Relaxed structures from a DFT study of an adlayer of CH3 on Si-terminated hexagonal MoSi2(10-11)

They can include metastable forms and reference structures, such as a clean host or a free molecule. Learned potentials proposed many of the starting structures, and made any amorphous part.

A slab (C6H18Mo18Si42), relaxed in rev-vdW-DF2 with the first 27 atoms held:
84
Lattice="10.3614 0 0 -1.1248 10.3002 0 0 0 22.5" pbc="T T F"
Si 4.466 0.665 6
Si 9.451 2.389 6.018
Si 7.545 4.098 6
Si 2.169 5.822 6.018
Si 0.262 7.532 6
Si 5.248 9.255 6.018
Si 1.502 1.751 6.596
Si 4.58 5.184 6.596
Si 7.659 8.617 6.596
Si 7.383 1.099 7.139
Mo 5.476 2.832 7.148
Si 0.1 4.532 7.139
Mo 8.555 6.265 7.148
Si 3.179 7.965 7.139
Mo 1.273 9.699 7.148
Mo 9.818 0.487 7.717
Mo 2.536 3.92 7.717
Mo 5.614 7.354 7.717
Si 3.408 1.566 8.296
Mo 8.417 3.292 8.287
Si 6.487 4.999 8.296
Mo 1.134 6.726 8.287
Si -0.796 8.433 8.296
Mo 4.213 10.159 8.287
Si 0.491 2.657 8.839
Si 3.57 6.09 8.839
Si 6.649 9.524 8.839
Si 1.376 0.363 9.38
Si 6.364 2.104 9.415
Si 4.455 3.796 9.38
Si 9.442 5.538 9.415
Si 7.534 7.23 9.38
Si 2.16 8.971 9.415
Si 8.766 1.474 10.064
Si 1.483 4.907 10.063
Si 4.562 8.341 10.064
Si 4.317 0.751 10.54
Mo 2.332 2.532 10.521
Si 7.396 4.185 10.54
Mo 5.41 5.966 10.522
Si 0.113 7.618 10.539
Mo 8.49 9.399 10.522
Mo 6.738 0.208 11.117
Mo 9.817 3.642 11.117
Mo 2.533 7.075 11.116
Mo 5.271 3.046 11.592
Mo 8.35 6.479 11.592
Mo 1.067 9.913 11.592
Si 0.23 1.223 11.824
Si 3.309 4.656 11.822
Si 6.388 8.09 11.824
Si 7.684 2.367 12.475
Si 0.4 5.801 12.475
Si 3.478 9.234 12.474
Si 3.45 1.584 12.648
Si 6.529 5.015 12.648
Si -0.752 8.448 12.648
Si 1.371 3.432 12.757
Si 4.448 6.863 12.758
Si 7.528 10.296 12.759
C 7.977 2.681 14.359
C 0.688 6.117 14.36
C 3.769 9.544 14.359
H 4.973 0.329 14.531
H 8.058 3.766 14.528
H 0.777 7.201 14.527
C 1.458 2.907 14.598
C 4.532 6.334 14.598
C 7.614 9.772 14.601
H 1.359 1.82 14.731
H 8.896 2.207 14.727
H 4.432 5.246 14.729
H 1.603 5.636 14.732
H 7.519 8.684 14.733
H 4.688 9.069 14.727
H 7.112 2.306 14.931
H -0.181 5.748 14.929
H 2.903 9.165 14.928
H 2.399 3.237 15.064
H 0.621 3.401 15.115
H 5.471 6.662 15.069
H 3.693 6.826 15.114
H 8.552 10.106 15.069
H 6.773 10.261 15.115

A slab (C6H18Mo18Si42), relaxed in rev-vdW-DF2 with the first 27 atoms held:
84
Lattice="10.3614 0 0 -1.1248 10.3002 0 0 0 22.5" pbc="T T F"
Si 4.466 0.665 6
Si 9.451 2.389 6.018
Si 7.545 4.098 6
Si 2.169 5.822 6.018
Si 0.262 7.532 6
Si 5.248 9.255 6.018
Si 1.502 1.751 6.596
Si 4.58 5.184 6.596
Si 7.659 8.617 6.596
Si 7.383 1.099 7.139
Mo 5.476 2.832 7.148
Si 0.1 4.532 7.139
Mo 8.555 6.265 7.148
Si 3.179 7.965 7.139
Mo 1.273 9.699 7.148
Mo 9.818 0.487 7.717
Mo 2.536 3.92 7.717
Mo 5.614 7.354 7.717
Si 3.408 1.566 8.296
Mo 8.417 3.292 8.287
Si 6.487 4.999 8.296
Mo 1.134 6.726 8.287
Si -0.796 8.433 8.296
Mo 4.213 10.159 8.287
Si 0.491 2.657 8.839
Si 3.57 6.09 8.839
Si 6.649 9.524 8.839
Si 1.382 0.362 9.376
Si 6.356 2.106 9.401
Si 4.449 3.8 9.383
Si 9.448 5.534 9.417
Si 7.536 7.239 9.377
Si 2.166 8.97 9.414
Si 8.76 1.476 10.041
Si 1.485 4.91 10.066
Si 4.57 8.32 10.064
Si 4.309 0.748 10.546
Mo 2.321 2.537 10.52
Si 7.376 4.247 10.484
Si 0.112 7.643 10.543
Mo 8.479 9.414 10.536
Mo 5.413 5.941 10.604
Mo 6.727 0.209 11.109
Mo 2.522 7.078 11.114
Mo 9.767 3.649 11.177
Mo 5.278 3.03 11.59
Mo 8.346 6.48 11.567
Mo 1.062 9.91 11.587
Si 0.262 1.228 11.796
Si 3.314 4.661 11.836
Si 6.377 8.097 11.844
Si 7.667 2.38 12.203
Si 0.416 5.835 12.472
Si 3.48 9.233 12.462
Si 3.434 1.592 12.65
Si -0.781 8.428 12.665
Si 8.642 0.099 12.773
Si 1.376 3.438 12.762
Si 6.684 4.904 12.79
Si 4.4 6.886 12.802
C 3.804 9.613 14.332
C 0.623 6.088 14.379
H 5.047 0.4 14.455
C 1.381 2.882 14.597
C 4.232 6.426 14.645
H 0.741 7.163 14.583
C 7.619 10.024 14.641
H 1.363 1.789 14.708
C 6.939 4.891 14.687
H 4.714 9.126 14.707
H 7.868 4.312 14.818
H 4.137 5.342 14.791
H 1.493 5.561 14.79
H -0.289 5.74 14.89
H 7.29 9.002 14.881
H 2.937 9.29 14.93
H 3.312 6.909 15.001
H 8.639 10.166 15.026
H 8.073 0.437 15.147
H 0.469 3.295 15.056
H 2.256 3.279 15.134
H 7.106 5.899 15.092
H 6.13 4.385 15.23
H 5.071 6.797 15.248

A slab (C6H18Mo18Si42), relaxed in rev-vdW-DF2 with the first 27 atoms held:
84
Lattice="10.3614 0 0 -1.1248 10.3002 0 0 0 22.5" pbc="T T F"
Si 4.466 0.665 6
Si 9.451 2.389 6.018
Si 7.545 4.098 6
Si 2.169 5.822 6.018
Si 0.262 7.532 6
Si 5.248 9.255 6.018
Si 1.502 1.751 6.596
Si 4.58 5.184 6.596
Si 7.659 8.617 6.596
Si 7.383 1.099 7.139
Mo 5.476 2.832 7.148
Si 0.1 4.532 7.139
Mo 8.555 6.265 7.148
Si 3.179 7.965 7.139
Mo 1.273 9.699 7.148
Mo 9.818 0.487 7.717
Mo 2.536 3.92 7.717
Mo 5.614 7.354 7.717
Si 3.408 1.566 8.296
Mo 8.417 3.292 8.287
Si 6.487 4.999 8.296
Mo 1.134 6.726 8.287
Si -0.796 8.433 8.296
Mo 4.213 10.159 8.287
Si 0.491 2.657 8.839
Si 3.57 6.09 8.839
Si 6.649 9.524 8.839
Si 1.387 0.365 9.385
Si 6.365 2.095 9.409
Si 4.462 3.793 9.373
Si 9.446 5.537 9.395
Si 7.535 7.23 9.384
Si 2.171 8.964 9.424
Si 1.486 4.901 10.042
Si 8.764 1.462 10.053
Si 4.572 8.337 10.059
Mo 2.33 2.533 10.539
Si 7.384 4.165 10.537
Mo 5.414 5.963 10.518
Si 0.106 7.66 10.515
Si 4.309 0.749 10.555
Mo 8.514 9.404 10.559
Mo 6.744 0.204 11.111
Mo 9.808 3.653 11.1
Mo 2.506 7.068 11.166
Mo 5.283 3.031 11.584
Mo 8.356 6.435 11.597
Mo 1.09 9.908 11.624
Si 0.225 1.261 11.809
Si 3.345 4.645 11.797
Si 6.376 8.081 11.847
Si 0.424 5.789 12.218
Si 7.692 2.375 12.446
Si 3.521 9.247 12.445
Si 6.493 5.021 12.643
Si 3.457 1.64 12.663
Si 9.407 8.364 12.656
Si 8.65 0.038 12.781
Si 1.376 3.52 12.777
Si 4.466 6.858 12.765
H 1.036 9.752 13.714
C 0.231 8.998 13.995
C 8.003 2.735 14.321
C 3.785 9.554 14.337
H 0.759 8.127 14.41
H 5.021 0.336 14.511
H 8.073 3.824 14.467
C 1.438 3.091 14.639
C 4.483 6.314 14.604
C 7.449 9.851 14.64
H 8.933 2.281 14.686
H 4.379 5.226 14.723
H 4.691 9.051 14.7
H 1.179 2.042 14.847
H 7.518 8.768 14.82
H -0.318 9.525 14.787
H 7.15 2.361 14.912
H 2.926 9.193 14.925
H 6.475 10.201 15.007
H 2.434 3.296 15.06
H 0.701 3.739 15.141
H 5.401 6.643 15.115
H 3.619 6.8 15.083
H 9.352 0.065 15.221

A slab (C6H18Mo18Si42), relaxed in rev-vdW-DF2 with the first 27 atoms held:
84
Lattice="10.3614 0 0 -1.1248 10.3002 0 0 0 22.5" pbc="T T F"
Si 4.466 0.665 6
Si 9.451 2.389 6.018
Si 7.545 4.098 6
Si 2.169 5.822 6.018
Si 0.262 7.532 6
Si 5.248 9.255 6.018
Si 1.502 1.751 6.596
Si 4.58 5.184 6.596
Si 7.659 8.617 6.596
Si 7.383 1.099 7.139
Mo 5.476 2.832 7.148
Si 0.1 4.532 7.139
Mo 8.555 6.265 7.148
Si 3.179 7.965 7.139
Mo 1.273 9.699 7.148
Mo 9.818 0.487 7.717
Mo 2.536 3.92 7.717
Mo 5.614 7.354 7.717
Si 3.408 1.566 8.296
Mo 8.417 3.292 8.287
Si 6.487 4.999 8.296
Mo 1.134 6.726 8.287
Si -0.796 8.433 8.296
Mo 4.213 10.159 8.287
Si 0.491 2.657 8.839
Si 3.57 6.09 8.839
Si 6.649 9.524 8.839
Si 1.384 0.372 9.395
Si 6.368 2.09 9.411
Si 4.463 3.804 9.366
Si 9.448 5.532 9.392
Si 7.539 7.228 9.381
Si 2.165 8.968 9.412
Si 1.492 4.886 10.044
Si 4.568 8.339 10.04
Si 8.764 1.462 10.057
Si 4.291 0.816 10.508
Si 7.378 4.187 10.54
Mo 5.407 5.979 10.527
Si 0.104 7.654 10.512
Mo 2.319 2.521 10.62
Mo 8.511 9.403 10.56
Mo 9.787 3.651 11.089
Mo 6.703 0.203 11.164
Mo 2.499 7.064 11.156
Mo 5.262 3.036 11.555
Mo 8.347 6.43 11.594
Mo 1.109 9.89 11.627
Si 0.229 1.274 11.825
Si 3.338 4.659 11.821
Si 6.407 8.074 11.819
Si 0.411 5.78 12.202
Si 3.52 9.24 12.201
Si 7.686 2.393 12.443
Si 6.464 4.986 12.662
Si 9.425 8.348 12.653
Si 8.657 0.035 12.783
Si 3.554 1.563 12.782
Si 1.312 3.55 12.829
Si 4.459 6.955 12.782
H 1.07 9.714 13.708
C 0.207 9.035 14.006
C 7.946 2.682 14.338
H 8.014 3.765 14.528
H 0.68 8.175 14.504
C 4.513 6.547 14.646
C 7.352 9.755 14.61
C 3.74 1.513 14.686
H 8.859 2.21 14.722
C 1.135 3.276 14.708
H -0.351 9.644 14.731
H 4.623 0.87 14.844
H 7.536 8.681 14.759
H 7.071 2.291 14.882
H 4.065 5.567 14.863
H 6.307 9.965 14.887
H 0.96 2.227 14.982
H 0.261 3.868 15.019
H 5.539 6.565 15.043
H 3.977 2.51 15.082
H 2.89 1.082 15.233
H 3.925 7.328 15.156
H 9.131 0.03 15.281
H 2.015 3.643 15.253

A slab (C8H24Mo18Si42), relaxed in rev-vdW-DF2 with the first 27 atoms held:
92
Lattice="10.3614 0 0 -1.1248 10.3002 0 0 0 22.5" pbc="T T F"
Si 4.466 0.665 6
Si 9.451 2.389 6.018
Si 7.545 4.098 6
Si 2.169 5.822 6.018
Si 0.262 7.532 6
Si 5.248 9.255 6.018
Si 1.502 1.751 6.596
Si 4.58 5.184 6.596
Si 7.659 8.617 6.596
Si 7.383 1.099 7.139
Mo 5.476 2.832 7.148
Si 0.1 4.532 7.139
Mo 8.555 6.265 7.148
Si 3.179 7.965 7.139
Mo 1.273 9.699 7.148
Mo 9.818 0.487 7.717
Mo 2.536 3.92 7.717
Mo 5.614 7.354 7.717
Si 3.408 1.566 8.296
Mo 8.417 3.292 8.287
Si 6.487 4.999 8.296
Mo 1.134 6.726 8.287
Si -0.796 8.433 8.296
Mo 4.213 10.159 8.287
Si 0.491 2.657 8.839
Si 3.57 6.09 8.839
Si 6.649 9.524 8.839
Si 1.383 0.363 9.388
Si 6.348 2.094 9.4
Si 4.453 3.802 9.359
Si 9.455 5.552 9.403
Si 7.539 7.228 9.381
Si 2.16 8.974 9.426
Si 8.74 1.472 10.04
Si 4.563 8.335 10.047
Si 1.484 4.894 10.066
Si 7.385 4.186 10.512
Mo 5.423 5.964 10.508
Mo 8.508 9.408 10.542
Si 4.302 0.765 10.589
Mo 2.327 2.519 10.571
Si 0.127 7.62 10.588
Mo 6.729 0.201 11.098
Mo 9.783 3.663 11.095
Mo 2.55 7.049 11.112
Mo 5.259 3.043 11.537
Mo 8.35 6.462 11.59
Mo 1.097 9.925 11.64
Si 0.191 1.252 11.763
Si 3.304 4.637 11.831
Si 6.368 8.071 11.823
Si 0.406 5.786 12.444
Si 3.502 9.214 12.429
Si 7.672 2.383 12.463
Si 6.514 4.979 12.63
Si 4.446 6.808 12.746
Si 9.384 8.417 12.661
Si 8.606 0.035 12.772
Si 3.458 1.692 12.766
Si 1.23 3.396 12.798
H 1.086 9.805 13.653
C 0.09 9.315 13.963
C 0.823 6.12 14.31
C 3.838 9.469 14.316
C 7.748 2.629 14.388
H 1.36 7.074 14.361
H -0.464 10.135 14.427
H 5.358 0.178 14.468
C 3.625 2.062 14.646
C 0.795 2.966 14.615
H 7.892 3.698 14.61
C 4.555 6.288 14.594
C 7.363 9.767 14.612
H 4.485 5.2 14.726
H 1.502 5.369 14.728
H 0.401 8.606 14.739
H 7.484 8.681 14.746
H 4.595 8.772 14.69
H 0.695 1.884 14.772
H 6.776 2.327 14.809
H 3.457 3.134 14.809
H -0.182 3.436 14.783
H 4.668 1.865 14.916
H 8.541 2.061 14.887
H -0.089 6.168 14.926
H 2.926 9.35 14.925
H 6.357 10.043 14.955
H 5.492 6.637 15.055
H 3.708 6.754 15.12
H 2.969 1.475 15.305
H 8.088 10.285 15.255
H 1.497 3.36 15.357

A slab (C8H24Mo18Si42), relaxed in rev-vdW-DF2 with the first 27 atoms held:
92
Lattice="10.3614 0 0 -1.1248 10.3002 0 0 0 22.5" pbc="T T F"
Si 4.466 0.665 6
Si 9.451 2.389 6.018
Si 7.545 4.098 6
Si 2.169 5.822 6.018
Si 0.262 7.532 6
Si 5.248 9.255 6.018
Si 1.502 1.751 6.596
Si 4.58 5.184 6.596
Si 7.659 8.617 6.596
Si 7.383 1.099 7.139
Mo 5.476 2.832 7.148
Si 0.1 4.532 7.139
Mo 8.555 6.265 7.148
Si 3.179 7.965 7.139
Mo 1.273 9.699 7.148
Mo 9.818 0.487 7.717
Mo 2.536 3.92 7.717
Mo 5.614 7.354 7.717
Si 3.408 1.566 8.296
Mo 8.417 3.292 8.287
Si 6.487 4.999 8.296
Mo 1.134 6.726 8.287
Si -0.796 8.433 8.296
Mo 4.213 10.159 8.287
Si 0.491 2.657 8.839
Si 3.57 6.09 8.839
Si 6.649 9.524 8.839
Si 1.387 0.359 9.384
Si 6.363 2.09 9.413
Si 4.464 3.796 9.37
Si 9.453 5.54 9.401
Si 7.539 7.229 9.378
Si 2.167 8.958 9.418
Si 8.758 1.46 10.042
Si 1.473 4.901 10.052
Si 4.564 8.324 10.056
Si 4.329 0.727 10.546
Mo 2.358 2.541 10.534
Si 7.389 4.16 10.518
Mo 5.424 5.955 10.52
Mo 8.523 9.405 10.54
Si 0.119 7.599 10.563
Mo 6.741 0.188 11.121
Mo 9.813 3.643 11.096
Mo 2.531 7.062 11.127
Mo 5.301 3.046 11.605
Mo 8.368 6.455 11.583
Mo 1.098 9.905 11.628
Si 0.196 1.241 11.795
Si 3.302 4.681 11.776
Si 6.372 8.069 11.831
Si 7.729 2.374 12.432
Si 0.399 5.776 12.493
Si 3.526 9.182 12.481
Si 3.34 1.589 12.582
Si 6.563 5.069 12.612
Si 9.391 8.405 12.637
Si 8.624 0.015 12.779
Si 1.344 3.431 12.756
Si 4.459 6.823 12.759
H 5.242 3.096 13.624
H 1.006 9.899 13.63
C 4.452 2.319 13.933
C 0.175 9.169 13.944
C 7.939 2.703 14.331
H 5.018 1.532 14.439
C 0.41 5.866 14.437
C 3.537 9.268 14.427
H 8.034 3.786 14.505
H 0.698 8.392 14.507
C 1.323 2.82 14.591
C 4.576 6.216 14.586
H -0.405 9.804 14.627
C 7.378 9.801 14.633
H 1.657 1.783 14.738
H 8.837 2.21 14.722
H 3.865 2.896 14.66
H 4.686 5.128 14.69
H -0.116 4.978 14.814
H -0.158 6.728 14.804
H 2.936 8.429 14.806
H 7.476 8.717 14.8
H 4.549 9.175 14.846
H 3.075 10.181 14.82
H 7.073 2.333 14.902
H 0.287 2.891 14.946
H 1.424 5.888 14.867
H 6.376 10.11 14.962
H 3.644 6.504 15.094
H 5.417 6.702 15.102
H 1.936 3.482 15.22
H 9.235 0.029 15.26

A slab (C8H24Mo18Si42), relaxed in rev-vdW-DF2 with the first 27 atoms held:
92
Lattice="10.3614 0 0 -1.1248 10.3002 0 0 0 22.5" pbc="T T F"
Si 4.466 0.665 6
Si 9.451 2.389 6.018
Si 7.545 4.098 6
Si 2.169 5.822 6.018
Si 0.262 7.532 6
Si 5.248 9.255 6.018
Si 1.502 1.751 6.596
Si 4.58 5.184 6.596
Si 7.659 8.617 6.596
Si 7.383 1.099 7.139
Mo 5.476 2.832 7.148
Si 0.1 4.532 7.139
Mo 8.555 6.265 7.148
Si 3.179 7.965 7.139
Mo 1.273 9.699 7.148
Mo 9.818 0.487 7.717
Mo 2.536 3.92 7.717
Mo 5.614 7.354 7.717
Si 3.408 1.566 8.296
Mo 8.417 3.292 8.287
Si 6.487 4.999 8.296
Mo 1.134 6.726 8.287
Si -0.796 8.433 8.296
Mo 4.213 10.159 8.287
Si 0.491 2.657 8.839
Si 3.57 6.09 8.839
Si 6.649 9.524 8.839
Si 1.383 0.363 9.388
Si 6.348 2.094 9.4
Si 4.452 3.802 9.359
Si 9.455 5.552 9.403
Si 7.539 7.228 9.381
Si 2.16 8.974 9.426
Si 8.739 1.472 10.04
Si 4.563 8.335 10.047
Si 1.484 4.895 10.066
Si 7.385 4.186 10.512
Mo 5.423 5.964 10.507
Mo 8.507 9.408 10.542
Si 4.301 0.765 10.589
Mo 2.327 2.519 10.571
Si 0.127 7.621 10.589
Mo 6.728 0.201 11.097
Mo 9.782 3.663 11.096
Mo 2.55 7.049 11.112
Mo 5.258 3.043 11.537
Mo 8.348 6.462 11.59
Mo 1.097 9.925 11.64
Si 0.19 1.252 11.762
Si 3.305 4.638 11.83
Si 6.367 8.071 11.823
Si 0.405 5.786 12.443
Si 3.502 9.216 12.43
Si 7.672 2.384 12.463
Si 6.514 4.978 12.629
Si 4.448 6.809 12.746
Si 9.381 8.417 12.662
Si 8.604 0.035 12.772
Si 3.457 1.693 12.768
Si 1.226 3.395 12.798
H 1.085 9.8 13.654
C 0.086 9.318 13.964
C 0.825 6.121 14.309
C 3.835 9.466 14.318
C 7.743 2.624 14.389
H 1.347 7.083 14.359
H -0.466 10.143 14.422
H 5.349 0.177 14.474
C 3.62 2.063 14.647
C 0.791 2.972 14.616
H 7.875 3.693 14.615
C 4.559 6.287 14.594
C 7.363 9.766 14.612
H 4.485 5.199 14.725
H 1.52 5.38 14.719
H 0.39 8.611 14.744
H 7.487 8.681 14.745
H 4.596 8.773 14.69
H 0.698 1.89 14.781
H 6.774 2.31 14.807
H 3.453 3.135 14.81
H -0.189 3.437 14.779
H 4.663 1.865 14.919
H 8.541 2.062 14.887
H -0.085 6.15 14.93
H 2.923 9.34 14.924
H 6.357 10.04 14.955
H 5.498 6.632 15.053
H 3.715 6.757 15.121
H 2.964 1.476 15.305
H 8.087 10.286 15.254
H 1.49 3.375 15.357

A slab (C8H24Mo18Si42), relaxed in rev-vdW-DF2 with the first 27 atoms held:
92
Lattice="10.3614 0 0 -1.1248 10.3002 0 0 0 22.5" pbc="T T F"
Si 4.466 0.665 6
Si 9.451 2.389 6.018
Si 7.545 4.098 6
Si 2.169 5.822 6.018
Si 0.262 7.532 6
Si 5.248 9.255 6.018
Si 1.502 1.751 6.596
Si 4.58 5.184 6.596
Si 7.659 8.617 6.596
Si 7.383 1.099 7.139
Mo 5.476 2.832 7.148
Si 0.1 4.532 7.139
Mo 8.555 6.265 7.148
Si 3.179 7.965 7.139
Mo 1.273 9.699 7.148
Mo 9.818 0.487 7.717
Mo 2.536 3.92 7.717
Mo 5.614 7.354 7.717
Si 3.408 1.566 8.296
Mo 8.417 3.292 8.287
Si 6.487 4.999 8.296
Mo 1.134 6.726 8.287
Si -0.796 8.433 8.296
Mo 4.213 10.159 8.287
Si 0.491 2.657 8.839
Si 3.57 6.09 8.839
Si 6.649 9.524 8.839
Si 1.385 0.358 9.387
Si 6.362 2.09 9.412
Si 4.464 3.794 9.37
Si 9.454 5.543 9.4
Si 7.541 7.228 9.38
Si 2.165 8.961 9.416
Si 8.756 1.461 10.043
Si 1.477 4.9 10.048
Si 4.568 8.324 10.047
Mo 2.359 2.539 10.534
Si 7.39 4.158 10.517
Mo 5.427 5.953 10.519
Mo 8.522 9.405 10.54
Si 4.322 0.728 10.554
Si 0.12 7.607 10.582
Mo 6.737 0.19 11.118
Mo 9.816 3.648 11.101
Mo 2.545 7.063 11.103
Mo 5.296 3.045 11.607
Mo 8.369 6.452 11.59
Mo 1.097 9.892 11.633
Si 0.194 1.236 11.797
Si 3.302 4.681 11.776
Si 6.373 8.07 11.826
Si 7.726 2.379 12.431
Si 0.417 5.787 12.442
Si 3.532 9.18 12.481
Si 3.314 1.578 12.598
Si 6.559 5.065 12.61
Si 9.333 8.412 12.663
Si 8.601 0.021 12.784
Si 1.334 3.425 12.754
Si 4.467 6.824 12.753
H 5.227 3.1 13.622
H 1.069 9.599 13.699
C 4.455 2.304 13.931
C 0.02 9.266 13.999
C 7.959 2.717 14.327
C 0.761 6.087 14.326
H 5.04 1.516 14.414
H 1.23 7.07 14.439
C 3.535 9.257 14.43
H -0.475 10.163 14.379
H 8.077 3.801 14.485
C 1.274 2.894 14.608
C 4.581 6.214 14.58
C 7.316 9.802 14.635
H 8.855 2.215 14.711
H 3.878 2.861 14.68
H 4.679 5.124 14.682
H 1.468 5.363 14.745
H 1.381 1.811 14.769
H 2.904 8.436 14.802
H 0.208 8.573 14.829
H 7.368 8.713 14.79
H 3.1 10.183 14.825
H 7.093 2.37 14.911
H -0.175 6.057 14.908
H 4.538 9.127 14.856
H 6.319 10.147 14.947
H 0.291 3.206 14.988
H 3.653 6.511 15.091
H 5.43 6.69 15.094
H 2.039 3.406 15.208
H 8.057 10.29 15.281

A slab (C9H27Mo18Si42), relaxed in rev-vdW-DF2 with the first 27 atoms held:
96
Lattice="10.3614 0 0 -1.1248 10.3002 0 0 0 22.5" pbc="T T F"
Si 4.466 0.665 6
Si 9.451 2.389 6.018
Si 7.545 4.098 6
Si 2.169 5.822 6.018
Si 0.262 7.532 6
Si 5.248 9.255 6.018
Si 1.502 1.751 6.596
Si 4.58 5.184 6.596
Si 7.659 8.617 6.596
Si 7.383 1.099 7.139
Mo 5.476 2.832 7.148
Si 0.1 4.532 7.139
Mo 8.555 6.265 7.148
Si 3.179 7.965 7.139
Mo 1.273 9.699 7.148
Mo 9.818 0.487 7.717
Mo 2.536 3.92 7.717
Mo 5.614 7.354 7.717
Si 3.408 1.566 8.296
Mo 8.417 3.292 8.287
Si 6.487 4.999 8.296
Mo 1.134 6.726 8.287
Si -0.796 8.433 8.296
Mo 4.213 10.159 8.287
Si 0.491 2.657 8.839
Si 3.57 6.09 8.839
Si 6.649 9.524 8.839
Si 1.384 0.359 9.382
Si 6.365 2.102 9.425
Si 4.466 3.794 9.378
Si 9.444 5.537 9.385
Si 7.536 7.24 9.352
Si 2.165 8.968 9.413
Si 8.752 1.465 10.043
Si 1.458 4.904 10.036
Si 4.565 8.318 10.059
Si 4.327 0.734 10.55
Mo 2.356 2.542 10.532
Mo 8.528 9.411 10.527
Si 7.376 4.193 10.567
Mo 5.411 5.941 10.568
Si 0.096 7.62 10.594
Mo 6.74 0.174 11.125
Mo 9.803 3.642 11.084
Mo 2.507 7.082 11.093
Mo 8.323 6.448 11.513
Mo 5.31 3.072 11.632
Mo 1.1 9.902 11.619
Si 3.285 4.691 11.739
Si 0.193 1.234 11.795
Si 6.345 8.044 11.866
Si 7.712 2.389 12.414
Si 0.358 5.779 12.449
Si 3.531 9.195 12.487
Si 3.332 1.575 12.595
Si 1.336 3.441 12.74
Si 9.22 8.355 12.694
Si 6.567 5.136 12.785
Si 4.332 6.82 12.811
Si 7.472 10.295 12.775
H 5.217 3.174 13.608
H 1.065 9.425 13.649
C 4.472 2.339 13.913
C -0.009 9.215 13.967
C 8.074 2.675 14.296
H -0.429 10.167 14.303
H 5.086 1.573 14.395
H 8.511 3.672 14.412
C 0.425 6.013 14.379
C 3.532 9.311 14.436
C 1.315 2.847 14.579
C 3.894 6.188 14.571
H 0.971 6.928 14.629
C 7.326 9.798 14.641
H 1.565 1.785 14.718
H 8.81 1.959 14.675
H 3.884 2.881 14.666
H 4.063 5.109 14.681
C 6.722 5.5 14.672
H 2.825 6.374 14.704
H -0.604 6.111 14.757
H 6.488 6.56 14.838
H 2.894 8.51 14.836
H 0.136 8.564 14.839
H 7.316 8.71 14.8
H 3.11 10.253 14.805
H 7.169 2.605 14.921
H 0.915 5.195 14.916
H 7.783 5.367 14.913
H 4.538 9.181 14.858
H 0.299 3.01 14.962
H 6.358 10.201 14.972
H 2.007 3.443 15.193
H 8.111 10.236 15.273
H 6.124 4.878 15.353
H 4.441 6.713 15.364

A slab (C9H27Mo18Si42), relaxed in rev-vdW-DF2 with the first 27 atoms held:
96
Lattice="10.3614 0 0 -1.1248 10.3002 0 0 0 22.5" pbc="T T F"
Si 4.466 0.665 6
Si 9.451 2.389 6.018
Si 7.545 4.098 6
Si 2.169 5.822 6.018
Si 0.262 7.532 6
Si 5.248 9.255 6.018
Si 1.502 1.751 6.596
Si 4.58 5.184 6.596
Si 7.659 8.617 6.596
Si 7.383 1.099 7.139
Mo 5.476 2.832 7.148
Si 0.1 4.532 7.139
Mo 8.555 6.265 7.148
Si 3.179 7.965 7.139
Mo 1.273 9.699 7.148
Mo 9.818 0.487 7.717
Mo 2.536 3.92 7.717
Mo 5.614 7.354 7.717
Si 3.408 1.566 8.296
Mo 8.417 3.292 8.287
Si 6.487 4.999 8.296
Mo 1.134 6.726 8.287
Si -0.796 8.433 8.296
Mo 4.213 10.159 8.287
Si 0.491 2.657 8.839
Si 3.57 6.09 8.839
Si 6.649 9.524 8.839
Si 4.46 3.808 9.338
Si 1.391 0.365 9.372
Si 6.331 2.092 9.396
Si 9.458 5.564 9.414
Si 7.538 7.234 9.372
Si 2.153 8.982 9.425
Si 8.74 1.451 9.989
Si 1.47 4.915 10.068
Si 4.554 8.331 10.061
Si 7.301 4.28 10.507
Mo 5.41 5.972 10.502
Mo 8.524 9.41 10.538
Si 4.335 0.785 10.603
Mo 2.313 2.53 10.575
Si 0.065 7.684 10.691
Mo 6.774 0.155 11.116
Mo 2.511 7.075 11.107
Mo 9.721 3.678 11.178
Mo 5.238 3.027 11.523
Mo 8.365 6.439 11.583
Mo 1.128 9.99 11.602
Si 0.17 1.25 11.694
Si 3.304 4.655 11.786
Si 6.413 8.061 11.817
Si 7.589 2.356 12.102
Si 3.474 9.196 12.429
Si 0.411 5.865 12.465
Si 4.382 6.676 12.724
Si 3.466 1.669 12.793
Si 1.212 3.382 12.798
Si 8.636 0.023 12.898
Si 7.756 4.526 13.123
H 0.866 8.601 13.235
Si 8.708 8.139 13.42
H -0.086 10.144 13.592
C 0.009 9.055 13.808
C 3.872 9.416 14.304
C 0.776 5.983 14.363
H 5.357 0.137 14.475
C 0.829 2.837 14.593
H 1.74 5.516 14.598
C 4.525 6.187 14.564
H 4.674 8.741 14.63
C 8.544 0.572 14.742
C 3.716 2.098 14.656
H -0.243 3.018 14.74
H 4.589 5.096 14.671
H 0.841 7.03 14.674
H 8.266 1.631 14.81
H 1.022 1.768 14.75
H 3.457 3.149 14.839
H 4.793 1.995 14.852
H 0.331 9.005 14.862
H 2.98 9.241 14.928
C 7.662 4.303 15.029
H -0.009 5.497 14.96
H 5.422 6.628 15.017
H 3.646 6.551 15.115
C 8.091 7.812 15.205
H 6.644 10.274 15.242
H 9.497 0.428 15.269
H 1.389 3.405 15.346
H 7.179 3.353 15.297
H 7 7.705 15.267
H 3.163 1.455 15.355
H 7.055 5.12 15.442
H 8.649 4.345 15.513
H 8.545 6.873 15.556
H 8.398 8.61 15.896
